Relaxed surfaces of HgTe10Be7Zn2 (P-4m2)

Miller indices refer to the conventional cell with roughly a = 4.1 Å, c = 29.5 Å. A slab's termination, or an adsorbate's site, needn't be the most stable one. Unless it was free, the lattice is the bulk crystal's, which may come from another functional.

A (100) slab (21 Be, 3 Hg, 30 Te and 6 Zn atoms), relaxed in r2SCAN+rVV10 with the first 20 atoms held:
60
Lattice="4.0884 0 0 0 29.4377 0 0 0 24.4809" pbc="T T F"
Be 2.044 3.235 11.218
Te 0 4.608 11.218
Be 2.044 9.195 11.218
Te 0 10.579 11.218
Be 2.044 14.719 11.218
Te 0 16.099 11.218
Be 2.044 20.243 11.218
Te 0 21.608 11.218
Be 2.044 26.203 11.218
Te 0 27.548 11.218
Hg 0 0 13.263
Te 2.044 1.889 13.263
Zn 0 6.22 13.263
Te 2.044 7.83 13.263
Be 0 11.959 13.263
Te 2.044 13.339 13.263
Be 0 17.479 13.263
Te 2.044 18.859 13.263
Zn 0 23.218 13.263
Te 2.044 24.83 13.263
Te 0 27.548 6.728
Te 0 4.604 6.894
Te 0 21.678 6.891
Te 0 10.641 7.079
Te 0 16.193 7.074
Be 2.044 26.557 7.53
Be 2.044 3.551 7.605
Be 2.044 20.642 7.608
Be 2.044 9.546 7.68
Be 2.044 15.106 7.682
Hg 0 29.276 8.947
Zn 0 6.112 9.046
Zn 0 23.163 9.065
Te 2.044 1.79 9.21
Te 2.044 7.745 9.22
Be 0 11.933 9.162
Te 2.044 13.307 9.227
Be 0 17.478 9.164
Te 2.044 18.866 9.208
Te 2.044 24.818 9.18
Te 0 10.547 15.243
Te 0 16.062 15.246
Te 0 4.589 15.329
Be 2.044 9.167 15.339
Be 2.044 14.692 15.316
Be 2.044 20.213 15.344
Te 0 21.585 15.332
Be 2.044 3.196 15.386
Be 2.044 26.172 15.391
Te 0 27.546 15.386
Be 0 12.335 16.798
Be 0 17.836 16.815
Hg 0 0.382 16.864
Zn 0 6.639 16.852
Zn 0 23.609 16.886
Te 2.044 13.42 17.412
Te 2.044 18.914 17.429
Te 2.044 2.064 17.526
Te 2.044 8.005 17.482
Te 2.044 24.966 17.516

A (1 1 10) slab (35 Be, 5 Hg, 50 Te and 10 Zn atoms), relaxed in r2SCAN+rVV10 with the first 22 atoms held:
100
Lattice="5.7818 0 0 0 41.2592 0 0 0 23.1699" pbc="T T F"
Te 1.445 33.679 9.852
Be 0 8.366 11.33
Te 4.336 10.353 11.255
Te 4.336 18.642 11.292
Te 4.336 6.366 11.392
Zn 0 12.514 11.352
Be 0 16.67 11.381
Te 4.336 2.371 11.521
Be 0 4.368 11.456
Te 4.336 14.677 11.45
Be 0 0.374 11.585
Hg 0 21.003 11.585
Te 4.336 39.635 11.649
Te 4.336 27.329 11.72
Be 0 37.638 11.714
Be 0 25.337 11.789
Zn 0 29.492 11.818
Be 0 33.64 11.84
Te 4.336 35.64 11.778
Te 4.336 23.364 11.878
Te 4.336 31.654 11.915
Te 1.445 8.327 13.318
Te 4.367 14.39 6.943
Te 4.457 22.79 6.88
Te 4.292 10.358 7.204
Te 4.16 18.871 7.162
Te 4.27 6.328 7.317
Te 4.263 2.334 7.438
Te 4.302 31.417 7.37
Te 4.002 27.598 7.493
Te 4.08 35.758 7.584
Te 4.242 39.632 7.562
Be 5.434 12.397 7.74
Zn 5.373 16.651 7.654
Be 5.451 20.805 7.77
Hg 5.335 25.219 7.8
Be 5.403 8.352 7.862
Be 5.4 4.345 7.992
Be 5.395 0.365 8.122
Be 5.365 29.441 8.145
Zn 5.351 33.615 8.119
Be 5.357 37.65 8.22
Be 2.908 10.367 9.237
Te 1.515 12.396 9.212
Zn 2.985 14.58 9.171
Te 1.522 20.777 9.247
Te 1.48 8.36 9.347
Be 2.898 18.75 9.27
Hg 3.084 23.146 9.314
Be 2.911 6.352 9.364
Te 1.483 16.733 9.386
Be 2.915 2.353 9.493
Te 1.477 4.354 9.479
Te 1.47 0.365 9.607
Zn 2.97 31.547 9.639
Be 2.898 39.622 9.621
Be 2.878 27.402 9.665
Te 1.437 29.401 9.65
Be 2.894 35.658 9.733
Te 1.433 37.639 9.726
Te 1.462 25.409 9.8
Te 1.433 4.368 13.444
Be 2.894 6.348 13.437
Te 1.462 16.597 13.37
Be 2.898 2.384 13.549
Zn 2.97 10.459 13.531
Te 1.437 12.605 13.52
Be 2.878 14.605 13.505
Te 1.47 0.382 13.563
Te 1.477 37.653 13.691
Be 2.915 39.653 13.677
Te 1.483 25.273 13.784
Te 1.48 33.646 13.822
Be 2.911 35.655 13.806
Hg 3.084 18.861 13.856
Te 1.522 21.23 13.923
Be 2.898 23.256 13.9
Be 2.908 31.639 13.933
Zn 2.985 27.427 13.999
Te 1.515 29.611 13.958
Be 5.357 4.356 14.95
Be 5.395 0.383 15.048
Be 5.365 12.566 15.025
Zn 5.351 8.391 15.051
Be 5.4 37.662 15.178
Be 5.403 33.655 15.308
Hg 5.335 16.787 15.37
Be 5.451 21.202 15.4
Be 5.434 29.609 15.43
Zn 5.373 25.356 15.516
Te 4.242 2.375 15.608
Te 4.08 6.249 15.586
Te 4.002 14.408 15.677
Te 4.263 39.673 15.732
Te 4.302 10.59 15.8
Te 4.27 35.679 15.853
Te 4.16 23.135 16.008
Te 4.292 31.648 15.966
Te 4.367 27.616 16.227
Te 4.457 19.217 16.289

A (201) slab (42 Be, 6 Hg, 60 Te and 12 Zn atoms), relaxed in r2SCAN+rVV10 with the first 44 atoms held:
120
Lattice="4.0884 0 0 0 59.0171 0 0 0 26.3648" pbc="T T F"
Be 2.044 25.999 10.984
Te 0 27.34 11.078
Hg 0 58.734 11.209
Te 2.044 1.602 11.339
Be 2.044 32.452 11.433
Te 0 33.822 11.528
Zn 0 5.922 11.639
Te 2.044 7.528 11.751
Be 2.044 38.398 11.846
Te 0 39.778 11.941
Be 0 11.647 12.037
Te 2.044 13.024 12.133
Be 2.044 43.909 12.228
Te 0 45.286 12.324
Be 0 17.154 12.419
Te 2.044 18.531 12.515
Be 2.044 49.42 12.611
Te 0 50.781 12.705
Zn 0 22.879 12.817
Te 2.044 24.487 12.929
Be 2.044 55.365 13.024
Te 0 56.707 13.117
Hg 0 29.084 13.248
Te 2.044 30.969 13.379
Be 2.044 2.802 13.472
Te 0 4.172 13.567
Zn 0 35.289 13.679
Te 2.044 36.895 13.79
Be 2.044 8.748 13.885
Te 0 10.128 13.981
Be 0 41.014 14.076
Te 2.044 42.391 14.172
Be 2.044 14.259 14.267
Te 0 15.635 14.363
Be 0 46.521 14.459
Te 2.044 47.898 14.554
Be 2.044 19.769 14.65
Te 0 21.131 14.745
Zn 0 52.246 14.856
Te 2.044 53.854 14.968
Be 2.044 25.715 15.063
Te 0 27.057 15.156
Hg 0 58.451 15.287
Te 2.044 1.318 15.418
Te 0 34.314 7.135
Te 2.044 2.01 7.177
Te 2.044 8.007 7.551
Be 2.044 33.242 7.726
Hg 0 0.346 7.831
Te 0 40.137 7.804
Te 2.044 13.39 7.996
Zn 0 6.61 8.083
Te 0 45.657 8.189
Be 2.044 39.013 8.326
Te 2.044 18.865 8.358
Te 0 51.119 8.356
Be 0 12.271 8.534
Te 0 56.738 8.578
Be 2.044 44.535 8.722
Te 2.044 24.966 8.755
Be 0 17.75 8.898
Be 2.044 50.032 9.013
Te 2.044 31.356 9.203
Be 2.044 3.084 9.345
Zn 0 23.547 9.266
Be 2.044 55.853 9.392
Te 0 4.453 9.455
Hg 0 29.519 9.534
Zn 0 35.511 9.514
Te 2.044 37.114 9.748
Be 2.044 9.013 9.781
Te 0 10.378 9.962
Be 0 41.274 9.988
Te 2.044 42.636 10.142
Be 2.044 14.515 10.179
Te 0 15.874 10.343
Be 0 46.794 10.367
Be 2.044 20.021 10.528
Te 2.044 48.175 10.506
Te 0 21.395 10.629
Zn 0 52.404 10.646
Te 2.044 54.068 10.902
Be 2.044 32.051 15.631
Te 0 33.476 15.619
Zn 0 5.529 15.848
Te 2.044 7.166 15.767
Be 2.044 38.08 15.965
Te 0 39.464 15.953
Be 0 11.338 16.128
Te 2.044 12.712 16.156
Be 2.044 43.604 16.317
Te 0 44.972 16.338
Be 0 16.875 16.509
Te 2.044 18.258 16.559
Be 2.044 49.14 16.727
Te 0 50.502 16.82
Zn 0 22.563 17.002
Te 2.044 24.198 16.987
Be 2.044 2.942 17.149
Be 2.044 55.29 17.12
Zn 0 35.421 17.274
Be 2.044 8.851 17.436
Te 0 56.624 17.369
Hg 0 28.84 17.494
Te 2.044 30.722 17.603
Be 0 41.145 17.628
Be 2.044 14.404 17.822
Te 0 3.939 17.927
Te 2.044 36.749 17.994
Be 0 46.647 18.021
Te 0 9.898 18.112
Be 2.044 19.931 18.275
Te 2.044 42.181 18.313
Zn 0 52.526 18.426
Te 0 15.442 18.501
Be 2.044 25.901 18.707
Te 2.044 47.674 18.703
Te 0 20.909 19.055
Te 2.044 53.822 19.124
Te 0 26.821 19.518

A (101) slab (21 Be, 3 Hg, 30 Te and 6 Zn atoms), relaxed in r2SCAN+rVV10 with the first 20 atoms held:
60
Lattice="4.0884 0 0 0 29.7202 0 0 0 25.839" pbc="T T F"
Be 2.044 14.298 11.18
Hg 0 29.158 11.18
Te 2.044 1.309 11.439
Te 0 15.665 11.369
Be 2.044 19.769 11.939
Zn 0 5.598 12.035
Te 0 21.121 12.127
Te 2.044 7.193 12.257
Be 0 11.283 12.825
Be 2.044 25.673 12.759
Te 0 27.005 12.944
Te 2.044 12.65 13.014
Be 2.044 2.36 13.649
Be 0 16.75 13.584
Te 0 3.721 13.838
Te 2.044 18.117 13.774
Zn 0 22.435 14.373
Be 2.044 8.264 14.469
Te 2.044 24.031 14.595
Te 0 9.634 14.659
Te 2.044 1.973 7.32
Te 0 16.326 7.265
Be 2.044 15.203 7.703
Te 0 21.747 7.797
Hg 0 0.268 7.875
Te 2.044 7.935 8.066
Be 2.044 20.634 8.377
Te 0 27.315 8.43
Zn 0 6.493 8.511
Te 2.044 13.134 8.892
Be 2.044 26.394 9.197
Be 0 11.991 9.321
Be 2.044 2.909 9.547
Be 0 17.32 9.546
Te 2.044 18.676 9.747
Te 0 4.271 9.752
Zn 0 22.88 10.18
Be 2.044 8.738 10.369
Te 2.044 24.494 10.558
Te 0 10.109 10.661
Be 2.044 13.692 15.284
Te 0 15.071 15.326
Te 2.044 0.686 15.398
Hg 0 28.446 15.629
Be 2.044 19.17 16.04
Zn 0 4.945 16.223
Te 2.044 6.563 16.24
Te 0 20.522 16.177
Be 0 10.869 16.886
Be 2.044 25.135 16.914
Te 2.044 12.194 17.106
Be 0 16.599 17.137
Be 2.044 2.204 17.237
Te 0 26.415 17.38
Te 2.044 17.585 17.897
Be 2.044 8.202 17.993
Zn 0 22.314 18.007
Te 0 3.126 18.106
Te 0 9.175 18.71
Te 2.044 23.54 18.817
